Relaxed structures from a DFT study of an O vacancy near the interface of monoclinic HfO2(001) on amorphous SiO2

They can include metastable forms and reference structures, such as a clean host or a free molecule. Learned potentials proposed many of the starting structures, and made any amorphous part.

A periodic cell (Hf100O355Si78, charge +1, net moment 1 μB), relaxed in HSE06:
533
Lattice="11.5873 11.5557 0 -11.3424 11.5557 0 0 0 26.6217" pbc="T T T"
O -0.965 1.837 0.104
O 0.53 4.087 0.054
O 2.883 8.652 0.096
O -3.521 8.844 0.105
O 7.942 8.844 0.106
O -8.011 11.329 0.095
O 3.461 11.331 0.113
O -0.842 13.388 0.107
O 0.652 15.638 0.052
O 3.003 20.204 0.086
O 1.189 6.743 0.221
O 1.308 18.295 0.214
O -5.193 15.713 0.313
O 6.272 15.712 0.309
O -1.828 5.3 0.531
O 0.595 9.313 0.517
O -8.56 13.858 0.515
O 2.906 13.859 0.515
O -1.705 16.854 0.53
O 0.714 20.866 0.509
O -3.885 11.823 0.616
O 7.586 11.827 0.608
Hf -5.773 11.412 0.665
Hf 5.7 11.413 0.662
O -6.003 7.024 0.75
O 5.46 7.025 0.759
Hf 3.551 6.789 0.942
Hf 3.676 18.344 0.935
Hf -1.463 9.021 0.972
Hf -1.342 20.576 0.966
Hf 0.785 2.24 1.219
Hf -3.713 4.497 1.244
Hf 0.908 13.792 1.221
Hf -3.59 16.053 1.247
Hf -2.219 12.353 1.405
Hf 9.251 12.354 1.4
Hf -6.623 14.754 1.389
Hf 4.842 14.753 1.385
Hf -9.06 10.104 1.548
Hf 0.128 5.593 1.585
Hf 2.41 10.101 1.563
Hf 0.252 17.146 1.58
Hf -4.643 8.005 1.672
Hf 6.817 8.011 1.676
O 3.612 4.913 1.764
O -10.149 11.877 1.78
O 1.324 11.877 1.79
O -3.034 14.25 1.817
O 8.433 14.251 1.815
O 3.736 16.468 1.762
O -5.615 9.743 1.885
O 5.844 9.748 1.894
O -0.834 7.36 2.012
O -0.713 18.915 2.005
O -1.339 10.7 2.401
O 10.126 10.699 2.398
O -5.875 13.014 2.366
O 5.586 13.009 2.361
O 0.906 3.783 2.544
O -3.723 6.176 2.463
O 1.028 15.338 2.541
O -3.602 17.734 2.464
O -8.185 8.362 2.564
O 3.285 8.359 2.576
O -0.644 1.753 2.74
O -2.849 8.675 2.721
O 8.615 8.678 2.719
O -0.52 13.307 2.74
O 1.666 6.275 2.836
O -7.618 10.969 2.789
O 3.84 10.957 2.831
O -5.04 15.584 2.829
O 6.424 15.582 2.825
O 1.788 17.83 2.83
O -1.141 5.122 3.234
O -7.804 14.415 3.228
O 3.657 14.413 3.224
O -1.019 16.678 3.228
O 1.241 9.739 3.276
O -3.203 12.119 3.282
O 8.26 12.118 3.274
O 1.366 21.3 3.268
O -5.583 7.59 3.483
O 5.888 7.593 3.494
Hf -11.128 11.563 3.649
Hf 2.617 4.624 3.694
Hf -1.971 6.975 3.71
Hf -6.633 9.357 3.741
Hf 0.336 11.561 3.653
Hf -4.201 13.851 3.683
Hf 7.268 13.852 3.676
Hf 2.74 16.183 3.692
Hf -1.847 18.53 3.701
Hf 4.837 9.355 3.765
Hf -7.374 12.616 4.028
Hf 4.09 12.624 4.032
Hf 1.768 7.938 4.133
Hf -2.801 10.308 4.096
Hf 8.666 10.312 4.089
Hf 1.887 19.495 4.124
Hf -0.61 3.359 4.154
Hf -5.151 5.702 4.168
Hf -0.487 14.915 4.15
Hf -5.029 17.253 4.17
O 2.057 12.346 4.425
O -9.41 12.355 4.413
O -2.612 3.037 4.517
O 4.32 5.396 4.483
O -4.813 10.035 4.46
O 6.654 10.046 4.469
O -2.49 14.597 4.51
O 4.441 16.952 4.48
O -0.239 7.565 4.577
O -0.12 19.124 4.568
O -0.923 10.56 5.049
O 10.538 10.563 5.048
O -5.484 12.88 5.037
O 5.982 12.888 5.032
O 1.3 3.644 5.104
O -3.251 5.938 5.118
O 1.422 15.202 5.099
O -3.127 17.492 5.116
O -7.829 8.263 5.156
O 3.639 8.26 5.168
O -0.317 1.472 5.342
O -0.192 13.029 5.338
O 2.067 6.08 5.425
O -2.512 8.391 5.377
O -7.089 10.729 5.35
O 4.396 10.72 5.411
O -4.74 15.343 5.391
O 6.728 15.354 5.381
O 2.184 17.642 5.416
O -2.39 19.946 5.373
O 1.367 8.982 5.932
O -3.187 11.308 5.923
O 8.278 11.322 5.915
O -7.75 13.611 5.904
O 3.714 13.625 5.894
O 1.48 20.537 5.919
O -0.97 4.386 5.962
O -5.512 6.613 6.041
O 5.957 6.607 6.046
O -0.849 15.946 5.955
Hf 1.591 1.748 6.281
Hf -2.983 4.062 6.346
Hf -0.614 8.624 6.345
Hf -5.184 10.967 6.292
Hf 6.3 10.972 6.307
Hf 1.712 13.305 6.28
Hf -2.86 15.609 6.341
Hf -0.49 20.19 6.337
Hf 3.928 6.358 6.37
Hf 4.048 17.933 6.366
Hf -8.362 9.666 6.741
Hf -1.441 11.978 6.706
Hf 10.025 11.981 6.711
Hf -6.028 14.312 6.715
Hf 5.438 14.343 6.688
Hf 0.769 5.069 6.79
Hf -3.769 7.355 6.787
Hf 3.097 9.658 6.762
Hf 0.885 16.635 6.781
Hf -3.627 18.893 6.768
O -9.339 11.453 7.04
O -4.749 9.132 7.108
O 6.728 9.127 7.101
O 2.155 11.459 7.06
O -2.374 13.793 7.136
O 4.485 16.118 7.142
O 4.371 4.544 7.152
O -0.149 6.861 7.246
O 9.082 13.792 7.151
O -0.05 18.425 7.239
O -0.584 10.286 7.645
O 6.303 12.636 7.65
O -0.486 21.84 7.649
O 1.648 3.359 7.718
O -5.138 12.612 7.661
O 1.761 14.929 7.707
O -2.899 5.661 7.767
O -7.471 7.971 7.766
O 3.993 7.952 7.769
O -2.77 17.211 7.768
O -6.683 10.526 7.932
O 0.226 12.852 7.946
O 0.091 1.293 7.953
O -2.111 8.195 8.038
O -4.319 15.181 7.999
O 7.135 15.183 7.99
O 2.555 17.493 8.039
O 2.444 5.919 8.056
O 4.802 10.505 8.066
O -2.021 19.758 8.054
O 1.999 9.303 8.525
O -2.519 11.635 8.518
O 8.897 11.614 8.513
O -7.061 13.999 8.541
O 4.369 14.027 8.499
O 2.123 20.868 8.507
O -0.32 4.707 8.617
O -0.194 16.274 8.62
O -4.808 7.033 8.677
O 6.664 7.015 8.663
Hf -5.801 8.811 8.938
Hf 5.685 8.754 8.899
Hf -10.38 11.122 8.872
Hf 1.075 11.121 8.874
Hf -3.433 13.423 8.901
Hf 8.017 13.417 8.9
Hf 3.327 4.217 8.977
Hf 3.421 15.801 8.969
Hf -1.243 6.508 9.068
Hf -1.118 18.074 9.072
Hf 4.782 12.256 9.246
Hf -6.64 12.158 9.282
Hf 0.154 2.899 9.374
Hf -4.38 5.206 9.428
Hf -2.092 9.833 9.358
Hf 9.357 9.835 9.371
Hf 0.275 14.459 9.368
Hf -4.233 16.743 9.435
Hf 2.473 7.561 9.461
Hf 2.606 19.125 9.454
O -4.075 9.53 9.735
O -8.637 11.828 9.658
O 2.833 11.803 9.667
O 7.278 9.58 9.812
O -1.836 2.419 9.87
O 0.526 7.093 9.934
O -1.71 13.994 9.871
O 5.205 16.449 9.862
O -6.241 16.463 9.882
O 0.641 18.668 9.926
O -0.213 10.131 10.202
O -0.115 21.709 10.184
O 2.017 3.212 10.308
O 6.639 12.337 10.269
O -4.754 12.396 10.258
O 2.134 14.741 10.296
O -2.518 5.355 10.383
O -7.047 7.743 10.39
O 4.438 7.902 10.404
O -2.386 16.93 10.403
O -6.329 10.231 10.514
O 0.586 12.546 10.542
O -4.011 14.848 10.538
O 7.439 14.809 10.52
O 0.476 1.001 10.553
O 2.946 17.165 10.634
O 2.87 5.639 10.66
O -1.775 7.892 10.742
O -1.662 19.476 10.738
O 4.417 13.228 11.037
O 2.099 8.803 11.143
O -2.497 10.943 11.14
O 8.981 10.968 11.145
O -7.022 13.192 11.063
O 2.224 20.393 11.112
O -0.223 3.871 11.249
O -0.095 15.424 11.253
O -4.755 6.109 11.518
Hf -9.012 12.769 11.525
Hf 2.433 12.761 11.525
O -4.631 17.698 11.54
Hf -2.259 3.62 11.575
Hf -4.405 10.447 11.608
Hf -2.124 15.171 11.591
Hf 4.828 17.477 11.627
Hf 4.73 5.861 11.679
Hf 0.098 8.222 11.733
Hf 7.134 10.448 11.69
Hf 0.237 19.795 11.719
Hf -0.71 11.517 11.83
Hf 10.776 11.548 11.84
Hf -5.208 13.737 11.801
Hf 6.238 13.741 11.8
Hf 3.845 9.393 11.918
Hf -7.613 9.461 11.901
Hf 1.542 4.595 12.034
Hf 1.67 16.147 12.029
O -8.445 11.14 12.332
O 3.068 11.116 12.267
Hf -3.065 7.019 12.4
O -3.951 8.748 12.382
Hf -2.914 18.565 12.419
O 7.601 8.771 12.468
O -6.325 15.42 12.506
O 5.131 15.408 12.495
O 1.457 6.839 12.594
O 1.585 18.417 12.575
O -0.456 9.821 12.712
O -0.317 21.395 12.694
O 2.545 2.892 12.841
O -1.697 13.191 12.802
O 9.759 13.21 12.803
O 2.652 14.444 12.838
O -4.132 12.217 12.88
O 7.334 12.232 12.899
O -7.462 7.694 12.993
O 4.002 7.664 13.017
O 5.452 10.52 13.021
O -3.72 14.613 13.04
O 7.729 14.627 13.031
O -2.128 4.934 13.079
O -6.015 10.509 13.087
O 0.848 12.172 13.129
O -1.989 16.492 13.09
O -0.983 7.05 13.189
O -10.646 12.205 13.164
O -0.851 18.613 13.187
O 3.279 5.355 13.303
O 3.407 16.932 13.272
Si 4.104 14.668 13.538
Si 2.704 6.844 13.617
O 4.879 13.144 13.572
O -6.557 13.159 13.589
Si -7.352 14.662 13.554
Si 2.839 18.425 13.593
O 0.454 4.747 13.651
Si -3.087 13.247 13.65
Si 8.375 13.276 13.655
O 0.595 16.319 13.655
Si -0.893 5.555 13.944
Si -0.752 17.121 13.951
Si -6.312 11.611 14.237
Si 5.151 11.607 14.207
O 1.614 9.792 14.258
O 1.726 21.37 14.269
O -3.385 6.922 14.375
O -3.256 18.447 14.39
Si -10.641 11.271 14.475
Si 0.843 11.257 14.454
O 3.935 11.005 15.036
O 2.303 7.385 15.084
O -0.659 11.011 15.054
O 10.778 11 15.05
O -7.555 11.075 15.07
O -7.454 15.044 15.072
O 3.998 15.042 15.058
O 2.429 18.953 15.065
O -3.141 13.225 15.271
O 8.314 13.246 15.274
O -5.208 11.807 15.384
O 6.252 11.81 15.356
O -1.072 5.345 15.54
Si 1.623 8.787 15.546
O -0.93 16.915 15.546
Si 1.745 20.348 15.541
O -2.483 9.1 15.558
O 8.975 9.08 15.57
O -9.845 11.945 15.734
O 1.664 11.948 15.687
Si -3.222 7.656 15.783
Si -3.102 19.191 15.795
O 0.082 8.648 15.976
Si -1.101 9.772 16.017
O 0.203 20.196 15.968
Si -0.984 21.314 16.017
Si -4.45 12.937 16.239
Si 7 12.939 16.228
Si -8.567 11.124 16.311
Si 2.925 11.114 16.281
O 6.78 7.836 16.429
O -4.677 7.854 16.428
O -5.336 14.293 16.436
O 6.108 14.289 16.428
Si -6.732 15.13 16.501
Si 4.716 15.134 16.489
O -8.991 9.589 16.676
O 2.476 9.593 16.673
O 4.774 5.152 16.773
O 4.885 16.712 16.758
O -2.411 6.884 16.983
O -2.298 18.422 17
Si -1.201 5.823 17.078
Si -1.072 17.38 17.088
O -1.229 10.333 17.507
O 10.242 10.322 17.507
O 3.569 11.888 17.525
O -7.8 14.52 17.532
O 3.65 14.53 17.527
O 0.177 6.523 17.552
O -7.931 11.877 17.573
O 0.295 18.095 17.567
O -6.877 7.702 17.655
O 4.583 7.699 17.662
O -4.136 12.327 17.698
O 7.313 12.322 17.683
Si -5.371 8.312 17.794
Si 6.091 8.306 17.794
Si 4.213 6.139 17.936
O -5.141 9.898 17.88
O 6.324 9.892 17.868
Si 4.335 17.7 17.925
O 2.637 5.982 18.14
O 2.759 17.548 18.137
O -1.446 4.669 18.23
O -1.306 16.217 18.231
Si -8.262 13.243 18.387
Si 3.21 13.233 18.365
O 1.507 1.707 18.707
Si -4.428 11.08 18.722
Si 7.035 11.075 18.71
O 1.637 13.222 18.688
Si 1.21 6.351 18.774
Si 1.337 17.92 18.781
Si -1.396 10.588 19.079
Si 10.07 10.587 19.075
O -4.799 7.69 19.19
O 6.664 7.693 19.193
O 5.127 17.2 19.238
O 5.002 5.649 19.254
O -2.992 10.691 19.377
O 8.473 10.694 19.364
O -0.599 11.932 19.456
O 10.87 11.93 19.451
O 1.324 7.71 19.619
O 1.456 19.278 19.623
Si -0.748 4.372 19.697
O 0.659 5.173 19.728
O -7.363 13.276 19.707
O 4.106 13.26 19.687
Si -0.61 15.927 19.7
O 0.788 16.742 19.738
Si 0.391 1.464 19.86
O -0.708 9.385 19.921
O -5.508 11.387 19.877
O 5.959 11.375 19.871
Si 0.526 13.01 19.853
O -0.59 20.941 19.924
O -0.44 2.828 20.003
O -0.283 14.386 19.999
Si -5.311 6.424 20.051
Si 6.157 6.428 20.058
O -4.073 5.447 20.327
O -3.944 17.009 20.328
Si 0.734 8.91 20.495
O -9.641 10.125 20.458
O 1.832 10.111 20.456
Si 0.855 20.474 20.497
Si -6.516 12.336 20.698
Si 4.952 12.329 20.687
O -1.663 4.857 20.941
O -1.536 16.399 20.941
O 1.327 12.542 21.202
O -10.151 12.552 21.209
O -6.003 6.816 21.472
O 5.47 6.822 21.481
O -5.502 13.267 21.526
O 5.964 13.266 21.511
Si -3.131 5.006 21.561
Si -9.26 11.232 21.591
Si 2.213 11.221 21.586
O -7.656 11.538 21.564
O 3.816 11.531 21.558
Si -3.003 16.56 21.561
O 0.558 8.469 22.048
O 5.353 15.747 21.985
O -6.11 15.751 21.988
O 0.677 20.031 22.048
O -3.588 15.144 22.152
O 7.876 15.143 22.152
Si -5.089 14.556 22.378
Si 6.375 14.551 22.371
Si 5.038 5.7 22.563
Si 5.158 17.252 22.558
O -3.167 6.183 22.697
O -3.037 17.737 22.698
O -9.743 10.6 23.025
O 1.727 10.593 23.021
O 3.546 5.826 23.102
O 3.665 17.375 23.097
Si 0.755 9.322 23.406
Si 0.874 20.882 23.406
O -5.466 5.839 23.849
O -0.68 9.804 23.949
O -5.281 14.037 23.909
O 6.18 14.024 23.899
O -5.34 17.395 23.853
Si -4.072 6.604 23.989
Si -3.944 18.158 23.989
O -0.56 21.364 23.951
O 7.128 8.166 24.25
O -4.344 8.167 24.252
O -1.197 12.246 24.332
O 10.264 12.253 24.331
O -0.221 2.982 24.418
O 1.706 4.686 24.363
O -0.097 14.53 24.42
O 1.826 16.235 24.359
O -3.175 10.407 24.49
O 8.288 10.411 24.491
Si 3.218 5.177 24.556
O 1.34 8.402 24.6
O -7.81 12.989 24.59
O 3.654 12.976 24.593
Si 3.338 16.725 24.55
O 1.458 19.956 24.594
O -0.759 5.494 24.762
Si -1.648 10.757 24.797
Si 9.814 10.763 24.797
O -0.638 17.044 24.762
Si -6.536 13.991 24.9
Si 4.927 13.982 24.894
O -7.208 15.446 24.934
O 4.256 15.437 24.923
Si 0.332 4.358 25.065
Si 0.454 15.907 25.064
Si -0.365 1.611 25.207
Si -0.241 13.159 25.21
O -3.322 6.027 25.311
Si -4.183 9.413 25.288
Si 7.283 9.412 25.286
O -3.199 17.581 25.312
O 3.451 6.222 25.707
O -5.511 10.2 25.71
O 5.953 10.196 25.709
O -10.209 12.634 25.681
O 1.258 12.627 25.689
O 3.573 17.767 25.703
Si -1.782 6.21 25.779
Si -1.659 17.762 25.778
O -1.319 7.713 26.018
Si 2.894 12.65 25.989
Si -8.573 12.655 25.982
O -1.199 19.267 26.013
Si 1.386 8.221 26.197
Si 1.505 19.773 26.19
O -1.488 10.758 26.416
O 9.977 10.762 26.415
O -6.136 13.388 26.372
O 5.332 13.386 26.368
